Relaxed surfaces of Ag2CdSiSeS3 (Pmn21)

Miller indices refer to the conventional cell with roughly a = 8.1 Å, b = 6.9 Å, c = 6.6 Å. A slab's termination, or an adsorbate's site, needn't be the most stable one. Unless it was free, the lattice is the bulk crystal's, which may come from another functional.

A (100) slab (8 Ag, 4 Cd, 12 S, 4 Se and 4 Si atoms), relaxed in r2SCAN with the first 16 atoms held:
32
Lattice="6.7355 0 0 0 7.0923 0 0 0 29.4086" pbc="T T F"
S 0.765 2.339 11.045
Ag 6.624 4.748 11.076
Si 0.115 1.258 12.782
Se 4.575 1.347 12.782
Cd 3.434 6.086 12.782
S 0.874 6.364 12.782
S 0.765 2.339 14.519
Ag 6.624 4.748 14.488
Ag 3.256 2.344 14.92
S 4.133 4.753 14.889
S 4.242 0.728 16.627
Cd 0.067 1.006 16.627
Se 1.207 5.745 16.627
Si 3.483 5.835 16.627
Ag 3.256 2.344 18.333
S 4.133 4.753 18.364
S 4.445 4.894 7.189
Ag 4.121 2.665 7.821
Se 1.235 5.513 8.589
Si 3.501 5.71 8.834
S 4.247 0.652 9.052
Cd 6.712 0.396 9.567
Ag 3.262 2.387 10.67
S 4.111 4.774 10.719
S 0.744 2.318 18.689
Ag 6.629 4.705 18.739
Cd 3.344 6.697 19.841
S 0.88 6.44 20.356
Si 0.134 1.382 20.575
Se 4.603 1.579 20.82
Ag 0.753 4.427 21.587
S 1.077 2.198 22.219

A (100) slab with H added as an adsorbate (8 Ag, 4 Cd, 1 H, 12 S, 4 Se and 4 Si atoms, net moment 0.3 μB), relaxed in r2SCAN with the first 16 atoms held:
33
Lattice="6.7355 0 0 0 7.0923 0 0 0 29.4086" pbc="T T F"
S 4.445 4.894 5.939
Ag 4.121 2.665 6.571
Se 1.235 5.513 7.339
Si 3.501 5.71 7.584
S 4.247 0.652 7.802
Cd 6.712 0.396 8.317
Ag 3.262 2.387 9.42
S 4.111 4.774 9.469
S 0.765 2.339 9.795
Ag 6.624 4.748 9.826
Si 0.115 1.258 11.532
Se 4.575 1.347 11.532
Cd 3.434 6.086 11.532
S 0.874 6.364 11.532
Ag 6.624 4.748 13.238
S 0.765 2.339 13.269
S 4.122 4.767 13.624
Ag 3.279 2.315 13.692
Cd 0.03 0.996 15.352
Se 1.201 5.737 15.386
Si 3.492 5.817 15.384
S 4.199 0.742 15.491
S 4.156 4.695 17.074
Ag 3.324 2.206 17.458
S 0.752 2.301 17.476
Ag 6.707 4.877 17.569
Si 0.121 1.265 19.241
Cd 3.58 6.062 19.279
S 0.883 6.383 19.496
Se 4.609 1.458 19.692
Ag 5.669 4.343 20.141
H 1.938 2.989 20.3
S 0.794 2.567 20.881

A (100) slab with H added as an adsorbate (8 Ag, 4 Cd, 1 H, 12 S, 4 Se and 4 Si atoms, net moment 0.3 μB), relaxed in r2SCAN with the first 16 atoms held:
33
Lattice="6.7355 0 0 0 7.0923 0 0 0 29.4086" pbc="T T F"
S 4.445 4.894 5.939
Ag 4.121 2.665 6.571
Se 1.235 5.513 7.339
Si 3.501 5.71 7.584
S 4.247 0.652 7.802
Cd 6.712 0.396 8.317
Ag 3.262 2.387 9.42
S 4.111 4.774 9.469
S 0.765 2.339 9.795
Ag 6.624 4.748 9.826
Si 0.115 1.258 11.532
Se 4.575 1.347 11.532
Cd 3.434 6.086 11.532
S 0.874 6.364 11.532
Ag 6.624 4.748 13.238
S 0.765 2.339 13.269
Ag 3.258 2.378 13.639
S 4.145 4.772 13.628
Se 1.238 5.767 15.338
S 4.212 0.81 15.375
Cd 0.069 1.025 15.416
Si 3.539 5.876 15.356
S 4.212 5.061 17.19
Ag 6.73 4.987 17.603
S 0.146 2.342 17.695
Ag 2.532 3.298 17.707
Cd 3.711 0.822 18.082
S 1.522 6.589 19.019
Si 0.487 1.268 19.565
Ag 1.319 4.547 20.191
Se 5.223 0.36 20.374
H 4.723 1.616 20.951
S 1.388 2.364 21.066

A (100) slab (8 Ag, 4 Cd, 12 S, 4 Se and 4 Si atoms), relaxed in r2SCAN with the first 16 atoms held:
32
Lattice="6.7355 0 0 0 7.0923 0 0 0 29.4086" pbc="T T F"
S 4.445 4.894 5.939
Ag 4.121 2.665 6.571
Se 1.235 5.513 7.339
Si 3.501 5.71 7.584
S 4.247 0.652 7.802
Cd 6.712 0.396 8.317
Ag 3.262 2.387 9.42
S 4.111 4.774 9.469
S 0.765 2.339 9.795
Ag 6.624 4.748 9.826
Si 0.115 1.258 11.532
Se 4.575 1.347 11.532
Cd 3.434 6.086 11.532
S 0.874 6.364 11.532
Ag 6.624 4.748 13.238
S 0.765 2.339 13.269
S 4.139 4.784 13.648
Ag 3.277 2.326 13.684
Se 1.206 5.781 15.338
Cd 0.02 1.035 15.394
Si 3.482 5.877 15.363
S 4.174 0.805 15.533
S 4.148 4.844 17.132
S 0.765 2.34 17.474
Ag 6.667 4.74 17.47
Ag 3.317 2.443 17.637
Cd 3.396 6.76 18.618
S 0.924 6.466 19.109
Si 0.201 1.409 19.369
Se 4.683 1.55 19.779
Ag 0.857 4.457 20.345
S 1.184 2.23 20.991
